Relaxed structures from a DFT study of interstitial H at the Si core of the Frank partial of vacancy type in SiC (P63mc)

They can include metastable forms and reference structures, such as a clean host or a free molecule. Learned potentials proposed many of the starting structures, and made any amorphous part.

The defect in the dipole's cell (C360HSi360, charge -1), relaxed in r2SCAN:
721
Lattice="15.9459 -19.0004 0.0069 16.0182 19.0004 0.1043 0 0 12.3107" pbc="T T T"
Si 21.267 -10.883 0.047
C 15.939 -9.071 0.033
Si 19.476 -8.432 0.049
C 14.197 -6.486 0.049
C 21.254 -8.996 0.054
Si 24.8 -8.037 0.069
C 19.483 -6.545 0.067
Si 15.984 -5.927 0.064
Si 21.239 -5.86 0.071
C 16.031 -4.058 0.093
C 21.256 -3.996 0.085
C 10.708 -3.708 0.065
Si 17.796 -3.435 0.095
Si 12.548 -3.336 0.096
Si 22.997 -3.308 0.073
C 17.87 -1.564 0.12
Si 16.131 -0.934 0.137
Si 21.362 -0.901 0.107
C 21.284 0.928 0.148
H 23.311 0.972 0.134
Si 19.546 1.545 0.139
C 8.986 2.864 0.118
C 14.29 3.411 0.149
C 19.494 3.418 0.122
Si 10.731 3.747 0.148
Si 21.261 3.962 0.109
Si 16.031 4.056 0.133
C 10.688 5.606 0.113
Si 7.119 5.747 0.068
C 21.284 5.834 0.097
C 16.01 5.93 0.112
Si 12.458 6.376 0.113
Si 17.773 6.568 0.104
C 7.129 7.655 0.067
C 12.469 8.255 0.096
C 17.769 8.462 0.088
Si 10.661 8.684 0.088
Si 15.994 9.077 0.09
C 10.665 10.565 0.072
C 12.687 -1.511 0.172
Si 10.978 -0.87 0.226
C 16.114 0.93 0.16
Si 14.383 1.55 0.188
C 11.037 0.918 0.284
Si 9.218 1.023 0.393
Si 6.354 0.229 1.228
C 7.998 -3.319 1.41
Si 4.457 -2.307 1.428
C 4.493 -0.358 1.356
C 16.791 -16.752 1.488
C 18.623 -14.199 1.528
C 13.247 -14.029 1.519
Si 15.041 -13.484 1.526
C 15.049 -11.565 1.55
C 9.736 -11.097 1.53
Si 13.292 -10.818 1.546
C 7.947 -8.389 1.509
Si 11.516 -8.147 1.545
C 6.165 -5.677 1.483
Si 7.97 -5.227 1.468
C 2.63 -2.903 1.459
Si 0.796 0.324 1.45
C 6.349 2.285 1.484
Si 2.668 2.878 1.481
Si 20.41 -13.517 1.552
C 20.405 -11.588 1.577
Si 18.611 -10.994 1.566
C 18.601 -9.095 1.582
C 13.269 -8.926 1.56
C 23.926 -8.746 1.606
Si 16.832 -8.454 1.578
Si 22.12 -8.303 1.597
C 16.846 -6.566 1.6
C 22.119 -6.436 1.608
C 11.52 -6.264 1.559
Si 18.613 -5.933 1.608
Si 13.34 -5.831 1.59
Si 23.868 -5.707 1.609
C 18.648 -4.062 1.629
C 13.397 -3.982 1.63
C 23.846 -3.89 1.612
Si 15.182 -3.417 1.637
Si 20.401 -3.398 1.627
Si 9.816 -3.012 1.607
Si 25.498 -2.97 1.61
C 29.117 -2.934 1.598
C 20.494 -1.538 1.648
Si 24.244 -1.089 1.598
C 30.91 -0.305 1.579
C 25.374 0.437 1.56
Si 27.253 0.523 1.589
C 27.394 2.532 1.604
Si 29.206 3.033 1.606
Si 8.037 3.308 1.632
Si 23.9 3.787 1.612
C 8.03 5.218 1.619
C 23.943 5.64 1.613
C 18.643 5.928 1.643
Si 25.762 6.004 1.623
Si 9.778 6.099 1.644
Si 15.126 6.537 1.648
Si 20.422 6.496 1.633
C 9.799 7.982 1.629
Si 7.984 8.376 1.608
C 15.124 8.423 1.632
C 20.42 8.384 1.622
Si 23.997 8.719 1.62
Si 13.33 8.943 1.631
Si 18.659 9.072 1.624
C 13.32 10.843 1.615
C 18.644 10.973 1.611
Si 11.511 11.303 1.61
Si 22.204 11.411 1.608
Si 16.86 11.632 1.61
C 11.497 13.218 1.603
C 16.843 13.554 1.596
Si 13.219 14.09 1.599
Si 18.64 14.172 1.587
Si 14.978 16.756 1.581
C 15.273 -1.554 1.675
Si 13.547 -0.915 1.707
Si 18.734 -0.935 1.659
C 13.559 0.926 1.736
C 18.693 0.928 1.682
Si 16.957 1.561 1.69
C 11.676 3.322 1.698
C 22.113 3.342 1.655
C 16.894 3.439 1.672
Si 13.408 3.991 1.684
Si 18.645 4.05 1.66
C 13.371 5.842 1.655
C 9.947 -1.18 1.795
Si 11.822 1.507 1.796
Si 22.177 1.488 1.777
C 8.761 -0.071 2.042
C 7.281 -0.563 2.612
Si 7.18 -2.513 2.905
Si 3.567 0.305 2.931
C 14.054 -16.69 3.036
Si 15.88 -16.097 3.034
Si 8.848 -7.852 3.048
C 8.833 -5.951 3.025
Si 5.313 -4.95 3.015
C 5.346 -3.005 2.977
C 1.724 -0.325 2.977
Si 24.487 1.264 3.005
C 3.59 2.237 3.01
Si 5.405 2.908 3.032
C 15.921 -14.17 3.061
Si 17.718 -13.555 3.071
Si 12.389 -13.295 3.062
C 17.722 -11.635 3.098
C 12.39 -11.38 3.08
Si 15.947 -10.967 3.094
Si 21.267 -10.884 3.125
Si 10.64 -10.57 3.072
C 15.938 -9.072 3.111
C 21.254 -8.996 3.131
C 10.603 -8.677 3.078
Si 14.181 -8.364 3.105
Si 19.476 -8.432 3.127
Si 24.8 -8.037 3.148
C 14.197 -6.486 3.127
C 19.482 -6.546 3.145
C 24.802 -6.168 3.148
Si 15.983 -5.928 3.141
Si 21.238 -5.861 3.149
Si 10.661 -5.572 3.098
Si 26.523 -5.259 3.149
C 10.708 -3.708 3.143
C 26.496 -3.331 3.149
Si 28.167 -2.331 3.137
C 23.158 -1.418 3.145
C 28.099 -0.27 3.126
Si 29.977 0.355 3.125
C 24.716 3.095 3.145
Si 26.555 3.325 3.149
C 5.386 4.871 3.084
Si 7.119 5.747 3.146
C 7.129 7.654 3.145
C 10.665 10.565 3.15
C 21.306 10.843 3.148
Si 19.54 11.583 3.146
C 14.149 13.494 3.14
C 19.53 13.505 3.129
Si 15.93 14.187 3.134
C 15.907 16.116 3.12
Si 17.73 16.75 3.102
C 16.03 -4.059 3.17
C 21.254 -3.998 3.163
Si 17.795 -3.435 3.171
Si 12.548 -3.336 3.173
Si 22.994 -3.31 3.151
C 17.869 -1.564 3.195
C 12.687 -1.511 3.249
Si 16.13 -0.934 3.212
Si 21.355 -0.909 3.196
C 16.113 0.93 3.23
Si 19.523 1.546 3.235
C 8.986 2.864 3.196
C 14.289 3.411 3.225
C 19.492 3.42 3.201
Si 10.731 3.747 3.225
Si 21.257 3.974 3.194
Si 16.03 4.056 3.209
C 26.612 5.251 3.159
C 10.688 5.606 3.191
C 21.281 5.841 3.173
C 16.01 5.93 3.188
Si 23.081 6.319 3.156
Si 12.458 6.376 3.191
Si 17.773 6.568 3.18
C 23.08 8.198 3.157
C 12.469 8.255 3.173
C 17.77 8.462 3.165
Si 10.661 8.684 3.166
Si 21.324 8.949 3.158
Si 15.994 9.077 3.167
C 15.976 10.981 3.152
Si 14.176 11.554 3.151
Si 10.977 -0.87 3.303
C 21.246 0.915 3.277
Si 14.382 1.55 3.261
C 11.036 0.919 3.36
Si 9.218 1.023 3.47
Si 6.354 0.229 4.305
C 4.494 -0.358 4.434
Si 7.97 -5.227 4.546
C 7.998 -3.32 4.488
C 2.63 -2.903 4.537
Si 4.458 -2.308 4.506
Si 0.793 0.323 4.529
C 16.789 -16.753 4.567
C 18.622 -14.2 4.606
C 13.239 -14.036 4.597
Si 15.035 -13.488 4.604
Si 20.409 -13.518 4.63
C 15.046 -11.568 4.627
C 9.734 -11.1 4.607
Si 18.611 -10.995 4.644
Si 13.289 -10.822 4.623
C 13.268 -8.929 4.637
C 7.946 -8.39 4.587
Si 11.515 -8.147 4.623
C 11.52 -6.265 4.637
C 6.166 -5.677 4.561
C 25.258 0.467 4.598
Si 27.183 0.529 4.646
C 6.35 2.285 4.561
Si 2.667 2.877 4.559
C 20.405 -11.588 4.655
C 18.6 -9.096 4.66
C 23.926 -8.747 4.684
Si 16.832 -8.455 4.656
Si 22.12 -8.304 4.675
C 16.845 -6.567 4.678
C 22.119 -6.437 4.686
Si 18.611 -5.935 4.686
Si 13.34 -5.831 4.668
Si 23.867 -5.706 4.687
C 18.645 -4.065 4.706
C 13.396 -3.982 4.708
C 23.843 -3.889 4.69
Si 15.182 -3.417 4.714
Si 20.396 -3.403 4.706
Si 9.817 -3.012 4.685
Si 25.492 -2.964 4.689
C 29.114 -2.934 4.677
C 20.482 -1.547 4.726
Si 24.218 -1.087 4.675
Si 18.724 -0.935 4.736
C 30.903 -0.306 4.659
C 27.373 2.52 4.681
Si 29.191 3.025 4.683
Si 8.037 3.308 4.71
C 16.888 3.44 4.749
C 22.091 3.355 4.738
Si 23.881 3.785 4.691
Si 18.639 4.053 4.737
C 8.03 5.218 4.697
C 23.936 5.64 4.691
C 13.371 5.842 4.732
C 18.641 5.931 4.72
Si 25.757 5.998 4.7
Si 9.778 6.099 4.722
Si 15.126 6.537 4.725
Si 20.419 6.501 4.711
C 9.799 7.982 4.707
Si 7.984 8.376 4.686
C 15.124 8.423 4.709
C 20.42 8.387 4.699
Si 23.996 8.717 4.698
Si 13.331 8.943 4.709
Si 18.658 9.073 4.701
C 13.32 10.842 4.693
C 18.644 10.974 4.688
Si 11.511 11.303 4.688
Si 22.204 11.411 4.685
Si 16.86 11.632 4.688
C 11.497 13.217 4.681
C 16.843 13.554 4.674
Si 13.218 14.09 4.678
Si 18.64 14.171 4.665
Si 14.975 16.755 4.66
C 15.272 -1.553 4.751
Si 13.546 -0.915 4.784
C 13.557 0.927 4.81
C 18.662 0.927 4.761
Si 16.938 1.562 4.767
C 11.675 3.322 4.775
Si 13.407 3.991 4.761
C 9.948 -1.18 4.873
Si 11.821 1.507 4.872
Si 22.147 1.498 4.857
C 8.761 -0.07 5.12
C 7.281 -0.563 5.69
Si 7.18 -2.513 5.982
Si 3.567 0.304 6.008
C 14.046 -16.692 6.112
Si 15.875 -16.099 6.111
C 15.918 -14.172 6.138
Si 17.716 -13.556 6.149
Si 12.383 -13.3 6.14
Si 10.638 -10.572 6.149
Si 8.848 -7.853 6.126
C 8.833 -5.952 6.102
Si 5.314 -4.95 6.093
C 5.347 -3.005 6.054
C 1.723 -0.326 6.053
Si 24.427 1.265 6.124
C 3.59 2.237 6.088
Si 5.406 2.907 6.11
C 17.721 -11.636 6.176
C 12.387 -11.384 6.158
Si 15.945 -10.969 6.171
Si 21.267 -10.884 6.202
C 15.938 -9.073 6.189
C 21.254 -8.997 6.209
C 10.602 -8.679 6.156
Si 14.18 -8.365 6.182
Si 19.475 -8.433 6.204
Si 24.8 -8.037 6.225
C 14.196 -6.487 6.204
C 19.482 -6.547 6.222
C 24.801 -6.168 6.225
Si 15.982 -5.928 6.219
Si 21.237 -5.863 6.227
Si 10.661 -5.573 6.175
Si 26.52 -5.259 6.227
C 16.028 -4.059 6.248
C 21.251 -4.001 6.24
C 10.708 -3.708 6.22
Si 17.793 -3.437 6.249
Si 22.989 -3.308 6.229
C 26.491 -3.333 6.226
Si 28.155 -2.328 6.213
C 23.143 -1.415 6.223
C 28.055 -0.27 6.195
Si 29.956 0.355 6.197
C 24.697 3.093 6.221
Si 26.538 3.315 6.226
C 5.386 4.871 6.161
C 26.604 5.244 6.237
Si 7.12 5.747 6.223
Si 23.077 6.318 6.236
C 7.129 7.654 6.222
C 23.079 8.198 6.236
C 17.77 8.463 6.243
Si 10.661 8.684 6.244
Si 21.324 8.949 6.237
Si 15.994 9.078 6.245
C 10.664 10.564 6.228
C 21.306 10.843 6.226
C 15.976 10.981 6.23
Si 14.176 11.553 6.229
Si 19.54 11.583 6.224
C 14.149 13.494 6.217
C 19.53 13.504 6.207
Si 15.93 14.187 6.211
C 15.907 16.116 6.197
Si 17.729 16.749 6.18
Si 12.548 -3.335 6.251
C 17.863 -1.566 6.273
C 12.688 -1.51 6.327
Si 16.126 -0.934 6.29
Si 21.34 -0.907 6.269
C 16.1 0.931 6.308
C 21.199 0.915 6.331
Si 19.494 1.549 6.305
Si 14.374 1.551 6.338
C 8.987 2.864 6.274
C 14.287 3.411 6.303
C 19.48 3.423 6.278
Si 10.732 3.747 6.303
Si 21.244 3.983 6.272
Si 16.027 4.057 6.287
C 10.689 5.605 6.268
C 21.275 5.848 6.251
C 16.009 5.931 6.266
Si 12.459 6.376 6.268
Si 17.772 6.57 6.258
C 12.47 8.254 6.251
Si 10.978 -0.869 6.381
C 11.038 0.919 6.438
Si 9.219 1.023 6.548
Si 6.354 0.229 7.383
C 4.494 -0.358 7.511
C 16.788 -16.753 7.642
C 6.166 -5.677 7.639
Si 7.971 -5.227 7.623
C 7.998 -3.32 7.566
C 2.63 -2.903 7.614
Si 4.458 -2.308 7.583
Si 0.79 0.323 7.603
C 6.35 2.285 7.639
Si 2.667 2.877 7.635
C 18.622 -14.2 7.683
C 13.237 -14.037 7.674
Si 15.034 -13.488 7.681
Si 20.409 -13.518 7.707
C 15.046 -11.569 7.705
C 20.404 -11.588 7.733
C 9.733 -11.102 7.685
Si 18.611 -10.995 7.721
Si 13.288 -10.822 7.7
C 18.6 -9.096 7.737
C 13.268 -8.929 7.714
Si 16.832 -8.455 7.733
C 7.946 -8.39 7.665
Si 11.515 -8.148 7.7
C 11.52 -6.265 7.714
Si 13.34 -5.831 7.745
C 30.898 -0.307 7.729
C 25.238 0.477 7.714
Si 27.165 0.528 7.735
Si 18.64 14.171 7.742
Si 14.972 16.755 7.735
C 23.926 -8.747 7.762
Si 22.12 -8.304 7.753
C 16.844 -6.567 7.755
C 22.119 -6.437 7.764
Si 18.61 -5.936 7.763
Si 23.866 -5.705 7.764
C 18.643 -4.066 7.784
C 13.397 -3.982 7.786
C 23.842 -3.888 7.766
Si 15.182 -3.416 7.792
Si 20.394 -3.405 7.782
Si 9.817 -3.012 7.763
Si 25.487 -2.957 7.764
C 29.112 -2.933 7.751
C 15.272 -1.553 7.831
C 20.475 -1.551 7.8
Si 24.208 -1.077 7.754
Si 18.719 -0.935 7.813
C 18.64 0.926 7.832
Si 16.926 1.562 7.843
C 27.37 2.518 7.758
Si 29.187 3.023 7.759
Si 8.037 3.307 7.787
C 16.884 3.441 7.827
C 22.082 3.358 7.805
Si 23.873 3.778 7.77
Si 13.407 3.991 7.84
Si 18.635 4.055 7.816
C 8.031 5.218 7.774
C 23.934 5.637 7.772
C 13.371 5.842 7.811
C 18.639 5.933 7.799
Si 25.754 5.995 7.779
Si 9.778 6.098 7.8
Si 15.127 6.537 7.804
Si 20.418 6.502 7.791
C 9.799 7.982 7.785
Si 7.984 8.376 7.764
C 15.124 8.423 7.787
C 20.419 8.388 7.778
Si 23.996 8.716 7.776
Si 13.331 8.943 7.786
Si 18.658 9.074 7.779
C 13.32 10.842 7.77
C 18.643 10.974 7.766
Si 11.511 11.303 7.765
Si 22.204 11.411 7.763
Si 16.86 11.632 7.766
C 11.497 13.217 7.758
C 16.843 13.554 7.752
Si 13.217 14.091 7.754
Si 13.547 -0.914 7.863
C 13.558 0.928 7.892
Si 22.135 1.491 7.858
C 11.675 3.322 7.854
C 9.948 -1.179 7.951
Si 11.822 1.507 7.952
C 8.762 -0.07 8.198
C 7.282 -0.562 8.767
C 5.347 -3.005 9.132
Si 7.18 -2.513 9.06
C 1.723 -0.326 9.129
Si 3.567 0.304 9.085
C 14.05 -16.691 9.187
Si 15.878 -16.098 9.187
C 15.92 -14.171 9.215
Si 17.717 -13.555 9.225
Si 12.385 -13.298 9.217
C 12.388 -11.382 9.236
Si 15.946 -10.968 9.248
Si 10.639 -10.572 9.225
C 10.602 -8.678 9.233
Si 8.848 -7.853 9.203
C 8.833 -5.952 9.18
Si 5.314 -4.95 9.171
C 3.589 2.237 9.165
Si 5.405 2.907 9.187
C 5.386 4.871 9.239
C 17.721 -11.636 9.253
Si 21.267 -10.884 9.28
C 15.938 -9.072 9.266
C 21.254 -8.996 9.287
Si 14.18 -8.364 9.259
Si 19.476 -8.432 9.282
Si 24.8 -8.037 9.302
C 14.197 -6.486 9.282
C 19.482 -6.546 9.3
C 24.801 -6.168 9.302
Si 15.983 -5.928 9.297
Si 21.238 -5.861 9.304
Si 10.661 -5.572 9.253
Si 26.521 -5.257 9.302
C 16.029 -4.059 9.326
C 21.252 -3.998 9.318
C 10.708 -3.708 9.298
Si 17.794 -3.436 9.328
Si 12.548 -3.336 9.329
Si 22.991 -3.306 9.305
C 26.492 -3.33 9.3
Si 28.16 -2.329 9.29
C 23.146 -1.413 9.303
Si 21.34 -0.906 9.334
C 28.079 -0.271 9.269
Si 29.966 0.355 9.271
Si 24.396 1.266 9.278
C 24.706 3.094 9.297
Si 26.541 3.316 9.299
Si 21.247 3.98 9.34
C 26.608 5.246 9.315
C 10.689 5.605 9.346
Si 7.119 5.747 9.301
C 21.277 5.846 9.331
C 16.009 5.931 9.346
Si 23.079 6.316 9.315
Si 12.459 6.376 9.347
Si 17.773 6.569 9.337
C 7.129 7.654 9.3
C 23.08 8.197 9.315
C 12.469 8.254 9.329
C 17.77 8.463 9.322
Si 10.661 8.684 9.321
Si 21.324 8.948 9.316
Si 15.994 9.077 9.323
C 10.664 10.565 9.305
C 21.306 10.842 9.304
C 15.976 10.981 9.308
Si 14.176 11.554 9.306
Si 19.54 11.583 9.302
C 14.149 13.494 9.294
C 19.53 13.504 9.284
Si 15.93 14.187 9.288
C 15.906 16.116 9.273
Si 17.729 16.749 9.256
C 17.866 -1.565 9.354
C 12.688 -1.51 9.406
Si 16.128 -0.933 9.371
C 16.107 0.931 9.394
C 21.175 0.912 9.351
Si 19.483 1.549 9.364
Si 14.378 1.551 9.421
C 8.987 2.864 9.352
C 14.288 3.411 9.382
C 19.481 3.423 9.354
Si 10.732 3.747 9.382
Si 16.028 4.057 9.367
Si 10.978 -0.869 9.459
C 11.038 0.919 9.517
Si 9.219 1.023 9.627
Si 6.354 0.229 10.46
C 7.998 -3.319 10.643
C 4.493 -0.358 10.589
C 16.79 -16.752 10.719
C 7.947 -8.389 10.742
C 6.166 -5.677 10.717
Si 7.971 -5.227 10.701
C 2.63 -2.903 10.692
Si 4.457 -2.307 10.661
Si 0.794 0.323 10.68
C 6.35 2.285 10.716
Si 2.668 2.878 10.713
C 18.622 -14.2 10.76
C 13.244 -14.032 10.752
Si 15.039 -13.485 10.758
Si 20.409 -13.518 10.785
C 15.048 -11.566 10.782
C 20.405 -11.588 10.81
C 9.734 -11.099 10.762
Si 18.611 -10.994 10.798
Si 13.291 -10.819 10.776
C 18.601 -9.095 10.815
C 13.269 -8.927 10.791
C 23.926 -8.746 10.839
Si 16.832 -8.454 10.811
Si 22.12 -8.303 10.83
Si 11.516 -8.147 10.777
C 16.845 -6.566 10.833
C 22.119 -6.436 10.841
C 11.52 -6.264 10.792
Si 18.612 -5.934 10.841
Si 13.34 -5.831 10.823
Si 23.867 -5.705 10.841
C 23.844 -3.888 10.843
Si 9.817 -3.012 10.84
Si 25.492 -2.962 10.84
C 29.115 -2.934 10.828
Si 24.226 -1.079 10.832
C 30.906 -0.306 10.806
C 25.327 0.451 10.777
Si 27.225 0.523 10.804
Si 22.14 1.485 10.819
C 27.387 2.528 10.835
Si 29.2 3.03 10.836
Si 23.892 3.776 10.842
Si 7.984 8.376 10.841
C 13.32 10.843 10.848
C 18.644 10.973 10.844
Si 11.511 11.303 10.843
Si 22.204 11.411 10.841
Si 16.86 11.632 10.843
C 11.497 13.218 10.834
C 16.843 13.554 10.829
Si 13.219 14.091 10.831
Si 18.64 14.172 10.82
Si 14.976 16.755 10.812
C 18.647 -4.063 10.862
C 13.397 -3.982 10.864
Si 15.182 -3.417 10.87
Si 20.399 -3.399 10.861
C 15.273 -1.553 10.91
C 20.488 -1.541 10.881
Si 13.547 -0.915 10.942
Si 18.729 -0.934 10.892
C 18.673 0.928 10.92
Si 16.945 1.561 10.929
Si 8.037 3.308 10.865
C 11.676 3.322 10.932
C 22.101 3.346 10.875
C 16.89 3.439 10.907
Si 13.407 3.991 10.918
Si 18.642 4.052 10.895
C 8.03 5.218 10.852
C 23.94 5.635 10.854
C 13.371 5.842 10.889
C 18.642 5.93 10.878
Si 25.759 6.001 10.854
Si 9.778 6.099 10.877
Si 15.126 6.536 10.882
Si 20.421 6.497 10.87
C 9.799 7.982 10.862
C 15.124 8.423 10.865
C 20.42 8.385 10.857
Si 23.996 8.718 10.853
Si 13.33 8.943 10.864
Si 18.659 9.073 10.858
C 9.947 -1.18 11.028
C 13.559 0.927 10.972
Si 11.823 1.507 11.03
C 8.761 -0.07 11.275
C 7.281 -0.562 11.845
Si 7.18 -2.512 12.137
Si 5.313 -4.95 12.248
C 5.346 -3.005 12.209
C 1.724 -0.325 12.207
Si 3.567 0.305 12.163
C 3.59 2.237 12.243
C 14.057 -16.688 12.267
Si 15.882 -16.096 12.266
C 15.922 -14.169 12.293
Si 17.718 -13.554 12.303
Si 12.398 -13.286 12.294
C 17.722 -11.635 12.331
C 12.393 -11.374 12.313
Si 15.947 -10.966 12.326
Si 10.641 -10.569 12.303
C 10.603 -8.677 12.31
Si 14.181 -8.363 12.337
Si 8.848 -7.852 12.281
C 8.833 -5.951 12.258
Si 10.661 -5.572 12.33
Si 24.734 1.268 12.332
Si 5.405 2.908 12.265
C 5.386 4.871 12.317
Si 17.73 16.75 12.334
C 24.802 -6.167 12.38
Si 26.523 -5.258 12.38
C 26.496 -3.33 12.378
Si 28.168 -2.329 12.368
C 23.165 -1.418 12.382
C 28.105 -0.269 12.352
Si 29.981 0.355 12.352
C 24.746 3.099 12.377
Si 26.583 3.356 12.379
C 26.622 5.267 12.392
Si 23.081 6.318 12.391
C 23.08 8.198 12.392
Si 21.325 8.949 12.392
C 21.306 10.843 12.382
C 15.976 10.981 12.385
Si 14.176 11.554 12.384
Si 19.541 11.583 12.38
C 14.149 13.494 12.372
C 19.53 13.505 12.362
Si 15.93 14.187 12.366
C 15.907 16.116 12.352
